Relaxed crystal structures

Cs2NaYF6 (Fm-3m), relaxed in PBE0:
{"group": "Fm-3m", "cell": {"a": 9.111}, "sites": [["Cs", "8c", 0.25, 0.25, 0.25], ["Na", "4a", 0, 0, 0], ["Y", "4b", 0.5, 0.5, 0.5], ["F", "24e", 0.2613, 0, 0]]}

Cs2NaLuF6 (Fm-3m), relaxed in PBE0:
{"group": "Fm-3m", "cell": {"a": 9.063}, "sites": [["Cs", "8c", 0.25, 0.25, 0.25], ["Na", "4a", 0, 0, 0], ["Lu", "4b", 0.5, 0.5, 0.5], ["F", "24e", 0.2634, 0, 0]]}

Cs2NaBiF6 (Fm-3m), relaxed in PBE0:
{"group": "Fm-3m", "cell": {"a": 9.248}, "sites": [["Cs", "8c", 0.25, 0.25, 0.25], ["Na", "4a", 0, 0, 0], ["Bi", "4b", 0.5, 0.5, 0.5], ["F", "24e", 0.2552, 0, 0]]}

Cs2LiLuF6 (Fm-3m), relaxed in PBE0:
{"group": "Fm-3m", "cell": {"a": 8.831}, "sites": [["Cs", "8c", 0.25, 0.25, 0.25], ["Li", "4a", 0, 0, 0], ["Lu", "4b", 0.5, 0.5, 0.5], ["F", "24e", 0.2561, 0, 0]]}

Cs2PbCdF6 (Fm-3m), relaxed in PBE0:
{"group": "Fm-3m", "cell": {"a": 9.358}, "sites": [["Cs", "8c", 0.25, 0.25, 0.25], ["Cd", "4a", 0, 0, 0], ["Pb", "4b", 0.5, 0.5, 0.5], ["F", "24e", 0.2398, 0, 0]]}

Cs2PbZnF6 (Fm-3m), relaxed in PBE0:
{"group": "Fm-3m", "cell": {"a": 9.049}, "sites": [["Cs", "8c", 0.25, 0.25, 0.25], ["Zn", "4a", 0, 0, 0], ["Pb", "4b", 0.5, 0.5, 0.5], ["F", "24e", 0.2286, 0, 0]]}

Cs2MgHgF6 (Fm-3m), relaxed in PBE0:
{"group": "Fm-3m", "cell": {"a": 8.767}, "sites": [["Cs", "8c", 0.25, 0.25, 0.25], ["Mg", "4a", 0, 0, 0], ["Hg", "4b", 0.5, 0.5, 0.5], ["F", "24e", 0.2329, 0, 0]]}

Cs2LiGaF6 (P-3m1), relaxed in PBE0:
{"group": "P-3m1", "cell": {"a": 6.311, "c": 5.101}, "sites": [["Cs", "2d", "1/3", "2/3", 0.7694], ["Li", "1a", 0, 0, 0], ["Ga", "1b", 0, 0, 0.5], ["F", "6i", 0.1369, -0.1369, 0.2707]]}

Cs2AgScF6 (Fm-3m), relaxed in PBE0:
{"group": "Fm-3m", "cell": {"a": 9.064}, "sites": [["Cs", "8c", 0.25, 0.25, 0.25], ["Ag", "4a", 0, 0, 0], ["Sc", "4b", 0.5, 0.5, 0.5], ["F", "24e", 0.2767, 0, 0]]}

Cs2PbZnF6 (P-3m1), relaxed in PBE0:
{"group": "P-3m1", "cell": {"a": 6.558, "c": 6.237}, "sites": [["Cs", "2d", "1/3", "2/3", 0.3702], ["Pb", "1a", 0, 0, 0], ["Zn", "1b", 0, 0, 0.5], ["F", "6i", 0.1422, 0.8578, 0.7033]]}

Cs2PbZnF6 (P4mm), relaxed in PBE0:
{"group": "P4mm", "cell": {"a": 4.618, "c": 9.052}, "sites": [["Cs", "1b", 0.5, 0.5, 0.21], ["Cs", "1b", 0.5, 0.5, 0.7715], ["Zn", "1a", 0, 0, -0.0074], ["Pb", "1a", 0, 0, 0.4818], ["F", "2c", 0.5, 0, 0.987], ["F", "2c", 0.5, 0, 0.4445], ["F", "1a", 0, 0, 0.2047], ["F", "1a", 0, 0, 0.7816]]}
